Relaxed structures from a DFT study of CH3C(C)N adsorbed on Mo(321)

They can include metastable forms and reference structures, such as a clean host or a free molecule. Learned potentials proposed many of the starting structures, and made any amorphous part.

A slab (C3H3Mo66N), relaxed in rev-vdW-DF2 with the first 30 atoms held:
73
Lattice="9.9571 0 0 -1.9914 11.1768 0 0 0 25" pbc="T T F"
Mo 0 0 6
Mo 7.966 1.863 6
Mo 5.974 3.726 6
Mo 3.983 5.588 6
Mo 1.991 7.451 6
Mo 0 9.314 6
Mo 2.987 0.532 6.841
Mo 0.996 2.395 6.841
Mo 8.961 4.258 6.841
Mo 6.97 6.121 6.841
Mo 4.978 7.983 6.841
Mo 2.987 9.846 6.841
Mo 5.974 1.065 7.683
Mo 3.983 2.927 7.683
Mo 1.991 4.79 7.683
Mo 0 6.653 7.683
Mo 7.966 8.516 7.683
Mo 5.974 10.379 7.683
Mo 8.961 1.597 8.525
Mo 6.97 3.46 8.525
Mo 4.978 5.322 8.525
Mo 2.987 7.185 8.525
Mo 0.996 9.048 8.525
Mo -0.996 10.911 8.525
Mo 3.983 0.266 9.366
Mo 1.991 2.129 9.366
Mo 0 3.992 9.366
Mo 7.966 5.854 9.366
Mo 5.974 7.717 9.366
Mo 3.983 9.58 9.366
Mo 6.993 0.79 10.22
Mo 5.003 2.654 10.213
Mo 2.995 4.519 10.22
Mo 0.999 6.386 10.185
Mo -0.98 8.248 10.215
Mo 6.991 10.114 10.215
Mo 0.042 1.305 11.071
Mo 8.011 3.168 11.078
Mo 6.013 5.043 11.072
Mo 4.021 6.885 11.069
Mo 2.024 8.753 11.074
Mo 0.039 10.621 11.068
Mo 3.025 1.838 11.908
Mo 1.011 3.734 11.916
Mo -0.985 5.594 11.864
Mo 7.02 7.456 11.887
Mo 5.014 9.274 11.914
Mo 3.021 11.157 11.908
Mo 1.97 6.114 12.735
Mo 7.985 0.508 12.766
Mo 6.01 2.378 12.78
Mo 4.067 4.209 12.765
Mo 0.018 7.943 12.779
Mo 7.989 9.853 12.778
Mo 0.967 1.067 13.482
Mo 8.989 2.953 13.475
Mo 6.988 4.83 13.478
Mo 4.898 6.629 13.547
Mo 2.934 8.583 13.503
Mo 0.963 10.394 13.491
Mo 3.957 1.567 14.24
Mo 7.911 7.166 14.231
Mo 5.932 8.996 14.219
Mo 3.961 10.884 14.223
Mo 2.081 3.523 14.264
Mo -0.075 5.354 14.382
C 3.231 5.601 14.406
N 1.312 5.008 15.694
C 2.663 5.215 15.69
H 4.511 4.881 16.731
C 3.467 5.143 16.955
H 3.465 6.135 17.44
H 3.034 4.42 17.658

A slab (C3H3Mo66N), relaxed in rev-vdW-DF2 with the first 30 atoms held:
73
Lattice="9.9571 0 0 -1.9914 11.1768 0 0 0 25" pbc="T T F"
Mo 0 0 6
Mo 7.966 1.863 6
Mo 5.974 3.726 6
Mo 3.983 5.588 6
Mo 1.991 7.451 6
Mo 0 9.314 6
Mo 2.987 0.532 6.841
Mo 0.996 2.395 6.841
Mo 8.961 4.258 6.841
Mo 6.97 6.121 6.841
Mo 4.978 7.983 6.841
Mo 2.987 9.846 6.841
Mo 5.974 1.065 7.683
Mo 3.983 2.927 7.683
Mo 1.991 4.79 7.683
Mo 0 6.653 7.683
Mo 7.966 8.516 7.683
Mo 5.974 10.379 7.683
Mo 8.961 1.597 8.525
Mo 6.97 3.46 8.525
Mo 4.978 5.322 8.525
Mo 2.987 7.185 8.525
Mo 0.996 9.048 8.525
Mo -0.996 10.911 8.525
Mo 3.983 0.266 9.366
Mo 1.991 2.129 9.366
Mo 0 3.992 9.366
Mo 7.966 5.854 9.366
Mo 5.974 7.717 9.366
Mo 3.983 9.58 9.366
Mo 6.987 0.795 10.228
Mo 4.995 2.655 10.239
Mo 2.989 4.516 10.183
Mo 1.015 6.386 10.218
Mo -0.975 8.256 10.206
Mo 6.987 10.108 10.219
Mo 0.037 1.31 11.072
Mo 7.989 3.177 11.086
Mo 6.019 5.03 11.055
Mo 4.024 6.883 11.073
Mo 2.031 8.758 11.066
Mo 0.037 10.622 11.068
Mo 3.006 1.836 11.923
Mo 0.998 3.723 11.859
Mo -0.93 5.593 11.871
Mo 7.008 7.42 11.914
Mo 5.012 9.285 11.911
Mo 3.029 11.146 11.904
Mo 3.951 4.258 12.72
Mo 7.977 0.531 12.785
Mo 2.007 6.09 12.752
Mo 0.017 7.97 12.771
Mo 7.99 9.831 12.756
Mo 5.971 2.377 12.855
Mo 0.991 1.102 13.473
Mo 8.968 2.962 13.475
Mo 6.97 4.813 13.545
Mo 4.971 6.663 13.52
Mo 2.962 8.528 13.48
Mo 0.972 10.372 13.494
Mo -0.021 5.304 14.211
Mo 7.955 7.168 14.228
Mo 5.954 9.015 14.212
Mo 3.993 1.487 14.298
Mo 1.972 3.433 14.329
Mo 3.95 10.854 14.256
C 5.241 4.187 14.428
C 4.243 4.117 15.461
N 3.485 2.986 15.623
H 4.445 6.2 16.076
C 4.114 5.224 16.476
H 3.081 5.317 16.839
H 4.767 4.984 17.334

A slab (C3H3Mo66N), relaxed in rev-vdW-DF2 with the first 30 atoms held:
73
Lattice="9.9571 0 0 -1.9914 11.1768 0 0 0 25" pbc="T T F"
Mo 0 0 6
Mo 7.966 1.863 6
Mo 5.974 3.726 6
Mo 3.983 5.588 6
Mo 1.991 7.451 6
Mo 0 9.314 6
Mo 2.987 0.532 6.841
Mo 0.996 2.395 6.841
Mo 8.961 4.258 6.841
Mo 6.97 6.121 6.841
Mo 4.978 7.983 6.841
Mo 2.987 9.846 6.841
Mo 5.974 1.065 7.683
Mo 3.983 2.927 7.683
Mo 1.991 4.79 7.683
Mo 0 6.653 7.683
Mo 7.966 8.516 7.683
Mo 5.974 10.379 7.683
Mo 8.961 1.597 8.525
Mo 6.97 3.46 8.525
Mo 4.978 5.322 8.525
Mo 2.987 7.185 8.525
Mo 0.996 9.048 8.525
Mo -0.996 10.911 8.525
Mo 3.983 0.266 9.366
Mo 1.991 2.129 9.366
Mo 0 3.992 9.366
Mo 7.966 5.854 9.366
Mo 5.974 7.717 9.366
Mo 3.983 9.58 9.366
Mo 6.99 0.794 10.203
Mo 4.985 2.663 10.225
Mo 3.014 4.51 10.223
Mo 1.02 6.383 10.229
Mo -0.971 8.245 10.207
Mo 6.989 10.109 10.207
Mo 0.04 1.313 11.067
Mo 8.003 3.177 11.057
Mo 6.004 5.03 11.086
Mo 4.02 6.885 11.083
Mo 2.034 8.752 11.064
Mo 0.043 10.616 11.067
Mo 3.01 1.837 11.922
Mo 1.019 3.726 11.887
Mo -0.951 5.568 11.886
Mo 7.009 7.428 11.91
Mo 5.024 9.31 11.896
Mo 3.021 11.14 11.892
Mo 6.022 2.318 12.733
Mo 8.001 9.838 12.749
Mo 7.997 0.525 12.761
Mo 3.99 4.255 12.834
Mo 2.02 6.106 12.772
Mo 0.018 7.981 12.779
Mo 0.976 1.094 13.473
Mo 8.899 2.945 13.492
Mo 6.947 4.785 13.538
Mo 2.968 8.536 13.486
Mo 0.981 10.378 13.494
Mo 4.967 6.768 13.56
Mo 4.026 1.545 14.232
Mo -0.046 5.292 14.23
Mo 7.973 7.201 14.21
Mo 5.986 9.08 14.22
Mo 3.939 10.9 14.239
Mo 1.784 3.476 14.292
C 5.233 5.006 14.666
N 3.675 3.393 15.088
C 4.603 4.234 15.636
C 4.872 4.243 17.104
H 5.257 3.261 17.424
H 5.605 5.019 17.356
H 3.935 4.422 17.656

A slab (C3H3Mo66N), relaxed in rev-vdW-DF2 with the first 30 atoms held:
73
Lattice="9.9571 0 0 -1.9914 11.1768 0 0 0 25" pbc="T T F"
Mo 0 0 6
Mo 7.966 1.863 6
Mo 5.974 3.726 6
Mo 3.983 5.588 6
Mo 1.991 7.451 6
Mo 0 9.314 6
Mo 2.987 0.532 6.841
Mo 0.996 2.395 6.841
Mo 8.961 4.258 6.841
Mo 6.97 6.121 6.841
Mo 4.978 7.983 6.841
Mo 2.987 9.846 6.841
Mo 5.974 1.065 7.683
Mo 3.983 2.927 7.683
Mo 1.991 4.79 7.683
Mo 0 6.653 7.683
Mo 7.966 8.516 7.683
Mo 5.974 10.379 7.683
Mo 8.961 1.597 8.525
Mo 6.97 3.46 8.525
Mo 4.978 5.322 8.525
Mo 2.987 7.185 8.525
Mo 0.996 9.048 8.525
Mo -0.996 10.911 8.525
Mo 3.983 0.266 9.366
Mo 1.991 2.129 9.366
Mo 0 3.992 9.366
Mo 7.966 5.854 9.366
Mo 5.974 7.717 9.366
Mo 3.983 9.58 9.366
Mo 6.993 0.79 10.22
Mo 5.003 2.654 10.213
Mo 2.994 4.519 10.22
Mo 0.998 6.386 10.185
Mo -0.98 8.249 10.215
Mo 6.991 10.114 10.215
Mo 0.042 1.306 11.071
Mo 8.011 3.168 11.078
Mo 6.013 5.043 11.072
Mo 4.02 6.885 11.069
Mo 2.024 8.753 11.074
Mo 0.039 10.621 11.068
Mo 3.024 1.838 11.908
Mo 1.01 3.734 11.916
Mo -0.985 5.594 11.864
Mo 7.02 7.457 11.886
Mo 5.014 9.274 11.913
Mo 3.021 11.157 11.908
Mo 1.97 6.114 12.735
Mo 7.984 0.509 12.766
Mo 6.01 2.378 12.78
Mo 4.067 4.21 12.765
Mo 0.017 7.943 12.78
Mo 7.989 9.853 12.778
Mo 0.966 1.067 13.482
Mo 8.989 2.953 13.475
Mo 6.987 4.83 13.478
Mo 4.898 6.629 13.548
Mo 2.934 8.583 13.503
Mo 0.962 10.394 13.491
Mo 3.957 1.566 14.239
Mo 7.91 7.166 14.231
Mo 5.932 8.996 14.219
Mo 3.961 10.884 14.223
Mo 2.081 3.524 14.266
Mo -0.077 5.354 14.382
C 3.231 5.601 14.404
N 1.311 5.01 15.694
C 2.662 5.217 15.689
H 4.511 4.891 16.73
C 3.467 5.152 16.954
H 3.464 6.146 17.435
H 3.036 4.431 17.661

A slab (C3H3Mo66N), relaxed in rev-vdW-DF2 with the first 30 atoms held:
73
Lattice="9.9571 0 0 -1.9914 11.1768 0 0 0 25" pbc="T T F"
Mo 0 0 6
Mo 7.966 1.863 6
Mo 5.974 3.726 6
Mo 3.983 5.588 6
Mo 1.991 7.451 6
Mo 0 9.314 6
Mo 2.987 0.532 6.841
Mo 0.996 2.395 6.841
Mo 8.961 4.258 6.841
Mo 6.97 6.121 6.841
Mo 4.978 7.983 6.841
Mo 2.987 9.846 6.841
Mo 5.974 1.065 7.683
Mo 3.983 2.927 7.683
Mo 1.991 4.79 7.683
Mo 0 6.653 7.683
Mo 7.966 8.516 7.683
Mo 5.974 10.379 7.683
Mo 8.961 1.597 8.525
Mo 6.97 3.46 8.525
Mo 4.978 5.322 8.525
Mo 2.987 7.185 8.525
Mo 0.996 9.048 8.525
Mo -0.996 10.911 8.525
Mo 3.983 0.266 9.366
Mo 1.991 2.129 9.366
Mo 0 3.992 9.366
Mo 7.966 5.854 9.366
Mo 5.974 7.717 9.366
Mo 3.983 9.58 9.366
Mo 6.976 0.796 10.223
Mo 5.005 2.66 10.232
Mo 2.999 4.522 10.194
Mo 1.023 6.38 10.217
Mo -0.973 8.254 10.202
Mo 6.981 10.099 10.211
Mo 0.032 1.297 11.046
Mo 8.004 3.172 11.068
Mo 6.018 5.029 11.068
Mo 4.024 6.878 11.093
Mo 2.041 8.755 11.073
Mo 0.041 10.618 11.065
Mo 3.001 1.853 11.883
Mo 1.023 3.712 11.9
Mo -0.92 5.606 11.864
Mo 7.005 7.422 11.916
Mo 5.004 9.268 11.922
Mo 3.026 11.173 11.94
Mo 8.023 0.485 12.756
Mo 6.03 2.389 12.845
Mo 3.973 4.233 12.792
Mo 2.03 6.124 12.78
Mo 0.036 7.975 12.756
Mo 7.989 9.813 12.753
Mo 8.969 2.953 13.444
Mo 0.912 1.048 13.479
Mo 7.022 4.843 13.518
Mo 2.992 8.525 13.504
Mo 0.968 10.405 13.487
Mo 4.977 6.658 13.58
Mo 1.86 3.415 14.247
Mo -0.023 5.344 14.216
Mo 7.986 7.156 14.231
Mo 5.941 9.029 14.244
Mo 3.714 1.574 14.258
Mo 4.052 10.953 14.267
C 5.275 4.03 14.417
N 5.653 1.698 14.937
C 5.956 3.037 15.22
H 7.66 2.67 16.498
C 6.756 3.298 16.47
H 7.039 4.355 16.56
H 6.13 3.018 17.337
